Relaxed point defects in AlSi29C29N (Cm)

Each is one defect in a periodic cell, named by the atoms that it adds and removes. Nearby atoms may have rearranged, and its site needn't be the most stable one. Unless it was free, the lattice is the bulk crystal's, which may come from another functional.

Si in place of one Al atom (Al7C232N8Si233, charge +1), relaxed in r2SCAN:
480
Lattice="10.6637 -9.2259 -0.0031 10.6637 9.2259 -0.0031 -0.0073 0 25.2331" pbc="T T T"
Si 7.99 -1.568 -0.004
Si 5.318 0.001 -0.002
Si 7.99 1.569 -0.004
C 10.656 -6.138 1.872
C 5.32 -3.087 1.87
C 10.651 -3.086 1.872
C 15.984 -3.089 1.871
C 2.657 -1.524 1.872
C 7.984 -1.527 1.875
C 13.318 -1.525 1.87
C 18.652 -1.527 1.87
C 5.342 0 1.868
C 16.005 0 1.949
C 2.657 1.524 1.872
C 7.985 1.526 1.874
C 13.318 1.525 1.87
C 18.652 1.526 1.87
C 5.32 3.087 1.871
C 10.651 3.086 1.872
C 15.984 3.089 1.871
C 10.656 6.137 1.872
C 8.006 -4.612 1.954
C 13.338 -4.613 1.951
C 0.012 -0.001 1.956
C 10.672 -0.001 1.952
C 8.006 4.61 1.954
C 13.338 4.612 1.951
Si 9.776 -7.697 2.515
Si 7.11 -6.144 2.516
Si 12.44 -6.139 2.516
Si 9.762 -4.613 2.536
Si 15.092 -4.607 2.535
Si 7.111 -3.088 2.522
Si 12.441 -3.081 2.515
Si 4.437 -1.543 2.511
Si 9.78 -1.53 2.518
Si 15.107 -1.528 2.512
Si 1.762 0 2.543
Si 7.11 0 2.53
Si 12.43 0 2.536
Si 17.761 0 2.532
Si 4.437 1.542 2.511
Si 9.78 1.529 2.518
Si 15.107 1.528 2.512
Si 7.111 3.087 2.522
Si 12.441 3.08 2.515
Si 9.762 4.612 2.536
Si 15.092 4.607 2.535
Si 7.11 6.143 2.516
Si 12.439 6.138 2.516
Si 9.775 7.695 2.515
C 9.767 -7.68 4.416
C 12.433 -6.159 4.414
C 9.782 -4.613 4.428
C 15.112 -4.613 4.425
C 7.101 -3.07 4.418
C 12.431 -3.067 4.416
C 17.764 -3.066 4.414
C 4.439 -1.539 4.404
C 9.766 -1.545 4.416
C 15.097 -1.546 4.414
C 1.782 0.001 4.43
C 7.106 0 4.415
C 12.446 0.001 4.428
C 17.779 0.001 4.425
C 4.439 1.54 4.404
C 9.766 1.546 4.416
C 15.098 1.546 4.414
C 7.101 3.07 4.418
C 12.431 3.067 4.416
C 17.764 3.067 4.414
C 9.782 4.614 4.428
C 15.112 4.614 4.425
C 12.433 6.16 4.415
C 9.766 7.68 4.416
Si 7.995 -4.616 5.039
Si 13.324 -4.612 5.036
Si 5.331 -3.076 5.048
Si 15.993 -3.072 5.049
Si 2.661 -1.538 5.048
Si 7.995 -1.541 5.047
Si 13.327 -1.538 5.049
Si 18.658 -1.537 5.048
Si 5.327 0.001 5.037
Si 10.66 0 5.038
Si 15.991 0 5.034
Si 21.32 0 5.035
Si 2.661 1.538 5.048
Si 7.995 1.542 5.047
Si 13.327 1.539 5.049
Si 18.658 1.538 5.048
Si 5.331 3.077 5.048
Si 15.993 3.073 5.049
Si 7.995 4.617 5.039
Si 13.324 4.612 5.036
Si 10.661 -6.153 5.051
Si 10.661 -3.075 5.051
Si 10.661 3.076 5.051
Si 10.661 6.153 5.051
C 10.661 -6.152 6.946
C 7.994 -4.614 6.939
C 13.325 -4.613 6.937
C 5.328 -3.073 6.942
C 10.661 -3.075 6.946
C 15.993 -3.075 6.944
C 2.666 -1.539 6.943
C 7.993 -1.537 6.942
C 13.327 -1.539 6.945
C 18.659 -1.539 6.944
C 5.327 0 6.932
C 10.659 0 6.938
C 15.991 0 6.936
C 2.666 1.538 6.943
C 7.993 1.536 6.942
C 13.327 1.538 6.945
C 18.659 1.538 6.944
C 5.328 3.072 6.943
C 10.66 3.074 6.946
C 15.993 3.074 6.944
C 7.994 4.613 6.939
C 13.325 4.612 6.937
C 10.661 6.151 6.946
C 10.66 9.226 6.938
Si 9.772 -7.689 7.57
Si 7.106 -6.151 7.57
Si 12.438 -6.15 7.567
Si 9.771 -4.613 7.569
Si 15.102 -4.613 7.564
Si 7.106 -3.077 7.568
Si 12.438 -3.076 7.569
Si 4.441 -1.537 7.569
Si 9.772 -1.537 7.568
Si 15.104 -1.537 7.568
Si 1.773 0 7.567
Si 7.104 0 7.567
Si 12.437 0 7.567
Si 17.768 0 7.565
Si 4.441 1.536 7.569
Si 9.772 1.536 7.568
Si 15.104 1.536 7.568
Si 7.106 3.076 7.568
Si 12.438 3.075 7.569
Si 9.771 4.613 7.569
Si 15.102 4.612 7.564
Si 12.438 6.149 7.567
Si 7.106 6.15 7.571
Si 9.772 7.689 7.57
C 9.772 -7.688 9.469
C 7.106 -6.149 9.469
C 12.438 -6.15 9.466
C 9.771 -4.613 9.467
C 15.103 -4.613 9.464
C 7.106 -3.075 9.467
C 12.438 -3.075 9.468
C 4.44 -1.536 9.466
C 9.771 -1.536 9.467
C 15.103 -1.536 9.466
C 1.774 0.001 9.467
C 7.105 0.001 9.465
C 12.436 0.001 9.466
C 17.769 0.001 9.465
C 4.44 1.538 9.466
C 9.771 1.538 9.467
C 15.103 1.538 9.466
C 7.106 3.076 9.467
C 12.438 3.077 9.467
C 9.771 4.614 9.467
C 15.103 4.614 9.464
C 7.106 6.151 9.469
C 12.438 6.151 9.466
C 9.772 7.69 9.468
Si 10.661 -6.15 10.091
Si 7.995 -4.612 10.092
Si 13.327 -4.613 10.091
Si 5.328 -3.075 10.091
Si 10.66 -3.075 10.091
Si 15.992 -3.075 10.089
Si 2.663 -1.537 10.092
Si 7.994 -1.537 10.091
Si 13.326 -1.537 10.09
Si 18.658 -1.537 10.089
Si -0.002 0.001 10.095
Si 5.329 0.001 10.091
Si 10.66 0.001 10.092
Si 15.993 0.001 10.09
Si 2.663 1.538 10.092
Si 7.994 1.538 10.091
Si 13.326 1.538 10.09
Si 18.658 1.538 10.089
Si 5.328 3.076 10.092
Si 10.66 3.076 10.091
Si 15.992 3.076 10.089
Si 7.995 4.614 10.092
Si 13.327 4.614 10.091
Si 10.661 6.151 10.091
C 10.661 -6.151 11.991
C 7.996 -4.613 11.992
C 13.327 -4.613 11.99
C 5.33 -3.076 11.991
C 10.661 -3.076 11.991
C 15.993 -3.076 11.989
C 2.663 -1.538 11.992
C 7.995 -1.538 11.991
C 13.327 -1.538 11.99
C 18.659 -1.538 11.989
C -0.002 0 11.994
C 5.33 0 11.99
C 10.661 0 11.991
C 15.993 0 11.99
C 2.664 1.537 11.992
C 7.995 1.538 11.991
C 13.327 1.537 11.99
C 18.659 1.537 11.989
C 5.33 3.075 11.991
C 10.661 3.075 11.991
C 15.993 3.075 11.988
C 7.995 4.613 11.992
C 13.328 4.613 11.99
C 10.661 6.15 11.991
Si 9.773 -7.688 12.614
Si 7.106 -6.151 12.615
Si 12.439 -6.151 12.613
Si 9.773 -4.613 12.615
Si 15.105 -4.613 12.613
Si 7.106 -3.076 12.614
Si 12.438 -3.075 12.613
Si 4.441 -1.538 12.614
Si 9.772 -1.538 12.614
Si 15.104 -1.538 12.612
Si 1.775 0 12.616
Si 7.106 0 12.614
Si 12.438 0 12.613
Si 17.771 0 12.612
Si 4.441 1.537 12.614
Si 9.772 1.538 12.614
Si 15.104 1.538 12.612
Si 7.106 3.075 12.614
Si 12.438 3.075 12.613
Si 9.773 4.613 12.615
Si 15.105 4.613 12.613
Si 7.106 6.151 12.615
Si 12.439 6.151 12.613
Si 9.773 7.688 12.614
C 9.773 -7.687 14.516
C 7.106 -6.15 14.516
C 12.438 -6.15 14.514
C 9.773 -4.612 14.517
C 15.104 -4.612 14.514
C 7.106 -3.075 14.515
C 12.438 -3.074 14.514
C 4.44 -1.537 14.515
C 9.772 -1.537 14.515
C 15.104 -1.537 14.513
C 1.775 0.001 14.518
C 7.107 0.001 14.516
C 12.438 0.001 14.515
C 17.771 0.001 14.513
C 4.44 1.539 14.515
C 9.772 1.539 14.515
C 15.104 1.539 14.513
C 7.106 3.076 14.515
C 12.438 3.076 14.514
C 9.773 4.614 14.517
C 15.104 4.613 14.514
C 7.106 6.152 14.516
C 12.438 6.151 14.514
C 9.773 7.689 14.515
Si 10.662 -6.15 15.138
Si 7.995 -4.612 15.137
Si 13.327 -4.612 15.135
Si 5.33 -3.075 15.137
Si 10.662 -3.074 15.138
Si 15.993 -3.074 15.136
Si 2.664 -1.537 15.138
Si 7.996 -1.538 15.137
Si 13.328 -1.537 15.136
Si 18.66 -1.537 15.135
Si -0.002 0.001 15.139
Si 5.329 0.001 15.135
Si 10.661 0.001 15.136
Si 15.993 0.001 15.134
Si 2.664 1.539 15.138
Si 7.996 1.539 15.137
Si 13.328 1.539 15.136
Si 18.659 1.539 15.135
Si 5.33 3.076 15.137
Si 10.662 3.076 15.138
Si 15.993 3.075 15.136
Si 7.995 4.614 15.137
Si 13.327 4.614 15.135
Si 10.662 6.152 15.138
C 10.663 -6.151 17.041
C 7.996 -4.613 17.039
C 13.328 -4.613 17.037
C 5.331 -3.076 17.041
C 10.662 -3.074 17.041
C 15.995 -3.074 17.039
C 2.664 -1.538 17.042
C 7.997 -1.539 17.041
C 13.329 -1.538 17.039
C 18.661 -1.538 17.038
C -0.002 0 17.041
C 5.33 0 17.038
C 10.661 0 17.038
C 15.994 0 17.035
C 2.664 1.538 17.042
C 7.997 1.539 17.041
C 13.329 1.538 17.039
C 18.661 1.538 17.038
C 5.331 3.076 17.041
C 10.662 3.075 17.041
C 15.995 3.075 17.039
C 7.996 4.613 17.039
C 13.328 4.613 17.037
C 10.663 6.151 17.041
Si 9.774 -7.69 17.662
Si 7.109 -6.149 17.663
Si 12.441 -6.149 17.661
Si 9.772 -4.613 17.658
Si 15.104 -4.612 17.656
Si 7.108 -3.077 17.662
Si 12.44 -3.076 17.66
Si 4.442 -1.538 17.658
Si 9.774 -1.536 17.662
Si 15.107 -1.535 17.66
Si 1.774 0 17.659
Si 7.107 0 17.654
Si 12.438 0 17.656
Si 17.769 0 17.655
Si 4.442 1.538 17.658
Si 9.774 1.536 17.662
Si 15.107 1.536 17.66
Si 7.108 3.078 17.662
Si 12.44 3.076 17.66
Si 9.772 4.613 17.658
Si 15.104 4.613 17.656
Si 7.109 6.15 17.663
Si 12.441 6.149 17.661
Si 9.774 7.69 17.662
C 9.776 -7.689 19.567
C 7.109 -6.147 19.568
C 12.442 -6.148 19.567
C 9.771 -4.612 19.558
C 15.103 -4.613 19.557
C 7.109 -3.077 19.57
C 12.44 -3.076 19.565
C 4.443 -1.535 19.564
C 9.772 -1.534 19.568
C 15.107 -1.535 19.564
C 1.774 0.001 19.562
C 7.104 0.001 19.554
C 12.436 0.001 19.555
C 17.769 0.001 19.555
C 4.443 1.537 19.564
C 9.773 1.536 19.568
C 15.107 1.537 19.565
C 7.108 3.079 19.57
C 12.439 3.078 19.565
C 9.771 4.614 19.558
C 15.103 4.615 19.557
C 7.109 6.149 19.568
C 12.442 6.15 19.567
C 9.776 7.691 19.567
Si 10.661 -6.146 20.179
Si 8.002 -4.613 20.195
Si 13.332 -4.61 20.192
Si 5.328 -3.077 20.178
Si 10.66 -3.077 20.178
Si 15.993 -3.078 20.176
Si 2.665 -1.533 20.178
Si 7.993 -1.532 20.177
Si 13.327 -1.532 20.176
Si 18.658 -1.533 20.176
Si 0.002 0.001 20.197
Si 5.334 0.001 20.179
Si 10.667 0.001 20.194
Si 15.999 0.001 20.193
Si 2.665 1.535 20.178
Si 7.993 1.534 20.177
Si 13.327 1.535 20.176
Si 18.659 1.535 20.176
Si 5.328 3.079 20.178
Si 10.66 3.079 20.178
Si 15.992 3.08 20.177
Si 8.002 4.615 20.195
Si 13.332 4.611 20.192
Si 10.661 6.148 20.178
C 10.664 -6.143 22.075
C 8.005 -4.612 22.117
C 13.334 -4.611 22.113
C 5.325 -3.077 22.083
C 10.656 -3.079 22.074
C 15.991 -3.087 22.073
C 2.667 -1.53 22.082
C 7.987 -1.527 22.081
C 13.325 -1.531 22.071
C 18.659 -1.532 22.072
C 0.009 0 22.119
C 5.335 0 22.099
C 10.669 0 22.115
C 16.002 0 22.114
C 2.668 1.53 22.082
C 7.987 1.527 22.08
C 13.325 1.53 22.071
C 18.659 1.532 22.071
C 5.324 3.077 22.083
C 10.656 3.079 22.074
C 15.991 3.087 22.073
C 8.005 4.612 22.117
C 13.334 4.611 22.113
C 10.664 6.143 22.075
Si 9.765 -7.671 22.711
Si 12.434 -6.164 22.708
Si 9.794 -4.613 22.697
Si 15.119 -4.614 22.693
Si 7.099 -3.063 22.712
Si 12.427 -3.056 22.709
Si 17.762 -3.059 22.709
Si 9.761 -1.55 22.711
Si 15.096 -1.555 22.708
Si 4.438 -1.542 22.698
Si 1.791 0 22.697
Si 7.108 0 22.682
Si 12.458 0 22.696
Si 17.79 0 22.694
Si 4.438 1.541 22.698
Si 9.761 1.55 22.71
Si 15.096 1.555 22.708
Si 7.1 3.062 22.712
Si 12.427 3.056 22.709
Si 17.762 3.059 22.709
Si 9.794 4.613 22.697
Si 15.119 4.614 22.693
Si 12.434 6.164 22.708
Si 9.765 7.671 22.711
C 9.717 -7.605 24.566
C 12.404 -6.236 24.565
N 9.869 -4.615 24.559
N 15.188 -4.63 24.557
C 7.048 -3.003 24.569
C 12.372 -2.991 24.564
C 17.711 -2.996 24.563
C 9.698 -1.606 24.567
C 15.045 -1.621 24.563
C 4.432 -1.536 24.593
N 1.866 0.001 24.564
N 7.094 0.001 24.593
N 12.526 0.001 24.557
N 17.864 0.001 24.555
C 4.431 1.537 24.593
C 9.697 1.608 24.566
C 15.044 1.623 24.563
C 7.049 3.004 24.569
C 12.372 2.993 24.565
C 17.712 2.998 24.563
N 9.869 4.616 24.559
N 15.188 4.631 24.557
C 12.403 6.239 24.565
C 9.718 7.607 24.566
Si 10.667 -6.166 25.218
Al 7.995 -4.623 25.223
Al 13.314 -4.604 25.222
Si 5.338 -3.069 25.224
Si 10.651 -3.057 25.218
Si 15.991 -3.062 25.217
Si 18.655 -1.551 25.215
Si 2.655 -1.537 25.225
Si 13.322 -1.55 25.216
Al 10.655 0.001 25.222
Al 15.987 0.001 25.217
Al 21.308 0.001 25.219
Si 2.656 1.538 25.225
Si 13.322 1.551 25.216
Si 18.655 1.552 25.215
Si 5.338 3.071 25.225
Si 10.651 3.059 25.218
Si 15.99 3.063 25.217
Al 7.995 4.624 25.223
Al 13.314 4.606 25.222
Si 10.667 6.168 25.218

C in place of one N atom (Al8C233N7Si232, charge -1), relaxed in r2SCAN:
480
Lattice="10.6637 -9.2259 -0.0031 10.6637 9.2259 -0.0031 -0.0073 0 25.2331" pbc="T T T"
C 10.654 -6.14 1.875
C 5.323 -3.091 1.878
C 10.652 -3.087 1.874
C 15.982 -3.087 1.874
C 2.661 -1.538 1.894
C 7.985 -1.525 1.875
C 13.318 -1.523 1.873
C 18.648 -1.526 1.873
C 2.661 1.539 1.894
C 7.985 1.526 1.875
C 13.318 1.524 1.873
C 18.648 1.527 1.873
C 5.323 3.092 1.878
C 10.652 3.088 1.874
C 15.983 3.088 1.873
C 10.654 6.141 1.875
C 10.66 -9.225 1.974
C 8.007 -4.615 1.957
C 13.338 -4.608 1.958
C 5.336 0.001 1.959
C 10.672 0.001 1.956
C 16.004 0.001 1.955
C 8.007 4.616 1.957
C 13.338 4.609 1.958
Si 9.775 -7.698 2.517
Si 7.108 -6.144 2.515
Si 12.445 -6.144 2.517
Si 9.764 -4.617 2.534
Si 15.093 -4.613 2.535
Si 7.109 -3.085 2.515
Si 12.441 -3.082 2.514
Si 4.439 -1.532 2.518
Si 9.774 -1.53 2.513
Si 15.107 -1.529 2.512
Si 1.766 0 2.529
Si 7.09 0 2.535
Si 12.428 0 2.534
Si 17.761 0 2.533
Si 4.439 1.533 2.518
Si 9.773 1.531 2.513
Si 15.107 1.53 2.512
Si 7.109 3.086 2.515
Si 12.441 3.083 2.514
Si 9.764 4.617 2.534
Si 15.093 4.613 2.535
Si 7.108 6.145 2.515
Si 12.445 6.145 2.517
Si 9.775 7.699 2.518
C 9.764 -7.677 4.426
C 12.43 -6.155 4.426
C 9.78 -4.612 4.433
C 15.112 -4.613 4.433
C 7.101 -3.068 4.422
C 12.431 -3.066 4.42
C 17.763 -3.068 4.419
C 4.438 -1.546 4.428
C 9.766 -1.546 4.42
C 15.097 -1.546 4.419
C 1.783 0 4.437
C 7.115 0 4.433
C 12.446 0 4.431
C 17.778 0 4.431
C 4.437 1.546 4.428
C 9.766 1.546 4.42
C 15.097 1.545 4.419
C 7.101 3.067 4.422
C 12.431 3.066 4.42
C 17.763 3.067 4.419
C 9.78 4.612 4.433
C 15.112 4.612 4.433
C 12.43 6.155 4.426
C 9.764 7.677 4.426
Si 7.993 -4.613 5.037
Si 13.324 -4.613 5.036
Si 15.992 -3.075 5.049
Si 13.326 -1.539 5.049
Si 18.659 -1.54 5.049
Si 5.327 0 5.039
Si 10.658 0 5.035
Si 15.991 0 5.035
Si 21.323 0 5.03
Si 13.326 1.539 5.049
Si 18.659 1.539 5.049
Si 15.992 3.074 5.049
Si 7.993 4.613 5.037
Si 13.324 4.613 5.036
Si 10.66 -6.151 5.053
Si 5.329 -3.074 5.053
Si 10.66 -3.074 5.05
Si 2.663 -1.539 5.05
Si 7.994 -1.539 5.051
Si 2.662 1.539 5.05
Si 7.994 1.538 5.051
Si 5.329 3.073 5.053
Si 10.66 3.074 5.05
Si 10.66 6.15 5.053
C 7.993 -4.613 6.944
C 13.325 -4.612 6.943
C 15.992 -3.073 6.95
C 13.326 -1.538 6.95
C 5.327 0 6.947
C 10.658 0 6.942
C 15.99 0 6.941
C 21.323 0 6.94
C 13.326 1.539 6.95
C 18.657 1.539 6.95
C 15.992 3.074 6.95
C 7.993 4.614 6.944
C 13.325 4.613 6.943
C 10.66 -6.151 6.954
C 5.329 -3.075 6.954
C 10.66 -3.074 6.951
C 2.662 -1.538 6.953
C 7.994 -1.538 6.952
C 18.657 -1.538 6.95
C 2.662 1.539 6.953
C 7.994 1.539 6.952
C 5.329 3.076 6.954
C 10.66 3.075 6.951
C 10.66 6.152 6.953
Si 9.772 -7.69 7.571
Si 7.106 -6.15 7.572
Si 12.438 -6.15 7.57
Si 9.77 -4.613 7.57
Si 15.102 -4.612 7.568
Si 7.105 -3.076 7.572
Si 12.437 -3.076 7.57
Si 4.439 -1.537 7.572
Si 9.771 -1.536 7.571
Si 15.103 -1.536 7.569
Si 1.772 0 7.571
Si 7.103 0.001 7.571
Si 12.436 0 7.568
Si 17.767 0.001 7.568
Si 4.439 1.537 7.572
Si 9.771 1.537 7.571
Si 15.103 1.537 7.569
Si 7.105 3.077 7.572
Si 12.437 3.076 7.57
Si 9.77 4.614 7.57
Si 15.102 4.613 7.568
Si 7.106 6.15 7.572
Si 12.438 6.151 7.57
Si 9.772 7.69 7.571
C 9.772 -7.689 9.473
C 12.437 -6.15 9.472
C 7.106 -6.15 9.474
C 9.77 -4.613 9.472
C 15.102 -4.613 9.47
C 7.106 -3.076 9.474
C 12.437 -3.076 9.472
C 4.439 -1.537 9.474
C 9.771 -1.537 9.473
C 15.103 -1.537 9.471
C 1.773 0 9.474
C 7.104 0 9.473
C 12.436 0 9.47
C 17.768 0 9.47
C 4.439 1.537 9.474
C 9.771 1.537 9.473
C 15.103 1.537 9.471
C 7.106 3.076 9.474
C 12.437 3.076 9.472
C 9.77 4.613 9.472
C 15.102 4.613 9.47
C 7.106 6.15 9.474
C 12.437 6.15 9.472
C 9.771 7.689 9.473
Si 10.66 -6.151 10.094
Si 7.994 -4.613 10.097
Si 13.326 -4.613 10.094
Si 5.328 -3.075 10.095
Si 10.66 -3.075 10.094
Si 15.992 -3.076 10.093
Si 2.662 -1.537 10.096
Si 7.994 -1.537 10.095
Si 13.325 -1.538 10.093
Si 18.658 -1.538 10.092
Si -0.003 0 10.098
Si 5.328 0 10.097
Si 10.66 0 10.095
Si 15.992 0 10.094
Si 2.662 1.537 10.096
Si 7.994 1.538 10.095
Si 13.325 1.538 10.093
Si 18.658 1.537 10.092
Si 5.328 3.075 10.095
Si 10.66 3.075 10.094
Si 15.992 3.076 10.092
Si 7.994 4.613 10.097
Si 13.326 4.613 10.094
Si 10.66 6.151 10.094
C 10.66 -6.15 11.994
C 7.995 -4.612 11.997
C 13.326 -4.612 11.994
C 5.328 -3.075 11.996
C 10.66 -3.075 11.995
C 15.992 -3.074 11.993
C 2.663 -1.537 11.996
C 7.994 -1.537 11.996
C 13.326 -1.537 11.993
C 18.658 -1.537 11.992
C -0.003 0.001 11.998
C 5.329 0.001 11.997
C 10.66 0.001 11.996
C 15.992 0.001 11.994
C 2.663 1.538 11.996
C 7.994 1.538 11.996
C 13.326 1.538 11.993
C 18.658 1.538 11.992
C 5.328 3.076 11.996
C 10.66 3.076 11.995
C 15.992 3.076 11.993
C 7.994 4.614 11.997
C 13.326 4.613 11.994
C 10.66 6.151 11.994
Si 9.772 -7.687 12.618
Si 7.106 -6.15 12.62
Si 12.437 -6.15 12.617
Si 9.772 -4.612 12.62
Si 15.104 -4.612 12.617
Si 7.105 -3.074 12.62
Si 12.437 -3.074 12.618
Si 4.439 -1.537 12.62
Si 9.771 -1.537 12.619
Si 15.103 -1.537 12.617
Si 1.774 0.001 12.621
Si 7.105 0.001 12.621
Si 12.438 0.001 12.618
Si 17.769 0.001 12.617
Si 4.439 1.538 12.62
Si 9.771 1.538 12.619
Si 15.103 1.538 12.617
Si 7.105 3.076 12.62
Si 12.437 3.076 12.618
Si 9.772 4.614 12.62
Si 15.104 4.614 12.617
Si 7.106 6.152 12.62
Si 12.437 6.151 12.617
Si 9.772 7.689 12.618
C 9.772 -7.688 14.517
C 7.106 -6.151 14.519
C 12.438 -6.15 14.516
C 9.772 -4.612 14.519
C 15.104 -4.612 14.517
C 7.106 -3.075 14.519
C 12.437 -3.075 14.517
C 4.44 -1.538 14.518
C 9.772 -1.538 14.519
C 15.103 -1.538 14.516
C 1.775 0 14.52
C 7.107 0 14.521
C 12.438 0 14.518
C 17.769 0 14.516
C 4.44 1.538 14.518
C 9.772 1.538 14.518
C 15.103 1.538 14.516
C 7.106 3.075 14.519
C 12.437 3.075 14.517
C 9.772 4.612 14.519
C 15.104 4.612 14.517
C 7.106 6.15 14.519
C 12.438 6.15 14.516
C 9.772 7.688 14.517
Si 10.662 -6.151 15.142
Si 7.995 -4.613 15.143
Si 13.327 -4.612 15.14
Si 5.329 -3.075 15.144
Si 10.661 -3.074 15.144
Si 15.993 -3.075 15.142
Si 2.664 -1.538 15.145
Si 7.996 -1.538 15.146
Si 13.327 -1.538 15.142
Si 18.659 -1.538 15.14
Si -0.003 0 15.144
Si 5.329 0 15.142
Si 10.66 0 15.142
Si 15.992 0 15.14
Si 2.664 1.538 15.145
Si 7.996 1.538 15.146
Si 13.327 1.538 15.142
Si 18.659 1.538 15.14
Si 5.329 3.075 15.144
Si 10.661 3.075 15.144
Si 15.993 3.075 15.142
Si 7.995 4.613 15.143
Si 13.327 4.613 15.14
Si 10.662 6.151 15.142
C 10.662 -6.149 17.039
C 7.995 -4.612 17.04
C 13.328 -4.611 17.036
C 5.331 -3.075 17.043
C 10.662 -3.074 17.043
C 15.994 -3.073 17.041
C 2.665 -1.539 17.042
C 7.996 -1.537 17.045
C 13.328 -1.537 17.041
C 18.658 -1.537 17.039
C -0.004 0.001 17.04
C 5.33 0.001 17.038
C 10.66 0.001 17.04
C 15.992 0.001 17.037
C 2.665 1.54 17.042
C 7.996 1.539 17.045
C 13.328 1.539 17.041
C 18.658 1.539 17.039
C 5.331 3.077 17.043
C 10.662 3.075 17.043
C 15.995 3.075 17.041
C 7.995 4.614 17.04
C 13.328 4.612 17.036
C 10.662 6.151 17.039
Si 9.773 -7.688 17.666
Si 7.108 -6.148 17.669
Si 12.44 -6.147 17.665
Si 9.771 -4.613 17.665
Si 15.103 -4.611 17.662
Si 7.108 -3.077 17.67
Si 12.44 -3.076 17.667
Si 4.443 -1.536 17.668
Si 9.774 -1.536 17.669
Si 15.105 -1.535 17.666
Si 1.774 0.001 17.665
Si 7.104 0.001 17.667
Si 12.436 0.001 17.663
Si 17.768 0.001 17.661
Si 4.443 1.537 17.668
Si 9.774 1.537 17.669
Si 15.105 1.537 17.666
Si 7.108 3.078 17.67
Si 12.44 3.078 17.667
Si 9.771 4.614 17.665
Si 15.103 4.613 17.662
Si 7.108 6.15 17.669
Si 12.44 6.148 17.665
Si 9.773 7.689 17.666
C 9.774 -7.689 19.561
C 7.109 -6.149 19.568
C 12.44 -6.147 19.56
C 9.772 -4.614 19.559
C 15.103 -4.613 19.556
C 7.109 -3.078 19.569
C 12.441 -3.077 19.566
C 4.444 -1.536 19.564
C 9.775 -1.536 19.569
C 15.107 -1.535 19.566
C 1.773 0 19.554
C 7.103 0 19.561
C 12.437 0 19.557
C 17.768 0 19.555
C 4.444 1.536 19.564
C 9.775 1.536 19.569
C 15.107 1.535 19.566
C 7.11 3.078 19.569
C 12.441 3.077 19.566
C 9.772 4.614 19.559
C 15.103 4.613 19.556
C 7.109 6.149 19.568
C 12.44 6.147 19.56
C 9.774 7.689 19.561
Si 10.663 -6.15 20.185
Si 8.002 -4.614 20.201
Si 13.332 -4.614 20.199
Si 5.328 -3.078 20.186
Si 10.661 -3.08 20.184
Si 15.993 -3.079 20.182
Si 2.663 -1.535 20.186
Si 7.994 -1.534 20.185
Si 13.326 -1.534 20.182
Si 18.66 -1.534 20.182
Si 0.001 0 20.201
Si 5.331 0 20.205
Si 10.667 0 20.2
Si 15.999 0 20.198
Si 2.663 1.535 20.186
Si 7.994 1.534 20.185
Si 13.326 1.534 20.182
Si 18.66 1.533 20.182
Si 5.328 3.078 20.186
Si 10.661 3.08 20.184
Si 15.993 3.079 20.182
Si 8.002 4.614 20.201
Si 13.333 4.615 20.199
Si 10.662 6.149 20.185
C 10.66 -6.143 22.075
C 8.005 -4.614 22.116
C 13.337 -4.608 22.113
C 5.329 -3.084 22.076
C 10.658 -3.081 22.075
C 15.99 -3.081 22.073
C 2.663 -1.538 22.06
C 7.992 -1.53 22.077
C 13.325 -1.529 22.073
C 18.655 -1.531 22.072
C -0.003 0.001 22.095
C 5.335 0.001 22.119
C 10.67 0.001 22.116
C 16.001 0.001 22.114
C 2.663 1.539 22.06
C 7.992 1.531 22.077
C 13.325 1.53 22.073
C 18.655 1.532 22.072
C 5.329 3.085 22.076
C 10.658 3.082 22.075
C 15.991 3.082 22.072
C 8.005 4.615 22.116
C 13.337 4.61 22.113
C 10.66 6.144 22.075
Si 9.767 -7.679 22.715
Si 12.434 -6.169 22.719
Si 9.792 -4.615 22.702
Si 15.122 -4.612 22.7
Si 7.098 -3.061 22.717
Si 12.43 -3.059 22.715
Si 17.761 -3.058 22.714
Si 4.424 -1.556 22.723
Si 9.762 -1.553 22.716
Si 15.096 -1.553 22.713
Si 1.791 0 22.728
Si 7.119 0 22.705
Si 12.457 0 22.7
Si 17.79 0 22.698
Si 4.424 1.557 22.723
Si 9.762 1.554 22.716
Si 15.096 1.554 22.713
Si 7.098 3.062 22.718
Si 12.431 3.06 22.714
Si 17.761 3.059 22.713
Si 9.792 4.616 22.702
Si 15.122 4.613 22.7
Si 12.434 6.17 22.719
Si 9.767 7.68 22.715
C 9.702 -7.601 24.568
C 12.386 -6.2 24.57
N 9.861 -4.61 24.56
N 15.195 -4.606 24.559
C 7.057 -3.004 24.571
C 12.38 -2.988 24.568
C 17.707 -2.997 24.567
C 4.395 -1.638 24.575
C 9.714 -1.615 24.57
C 15.045 -1.614 24.567
C 1.857 0 24.576
N 7.194 0 24.563
N 12.528 0 24.559
N 17.858 0 24.558
C 4.395 1.637 24.575
C 9.714 1.615 24.57
C 15.045 1.614 24.567
C 7.057 3.003 24.571
C 12.379 2.988 24.567
C 17.706 2.997 24.567
N 9.861 4.61 24.56
N 15.194 4.606 24.559
C 12.386 6.2 24.57
C 9.702 7.602 24.568
Si 10.666 -6.168 25.213
Al 7.992 -4.617 25.222
Al 13.319 -4.607 25.222
Si 5.331 -3.066 25.218
Si 10.657 -3.062 25.216
Si 15.987 -3.061 25.216
Si 7.988 -1.552 25.217
Si 18.655 -1.554 25.215
Si 2.648 -1.537 25.217
Si 13.323 -1.549 25.216
Al 0.001 0 25.228
Al 5.302 0 25.219
Al 10.654 0 25.221
Al 15.988 0 25.219
Si 2.648 1.538 25.217
Si 13.323 1.549 25.216
Si 7.989 1.552 25.217
Si 18.656 1.555 25.215
Si 5.331 3.066 25.218
Si 10.656 3.062 25.216
Si 15.986 3.061 25.215
Al 7.992 4.617 25.222
Al 13.319 4.607 25.222
Si 10.666 6.169 25.213
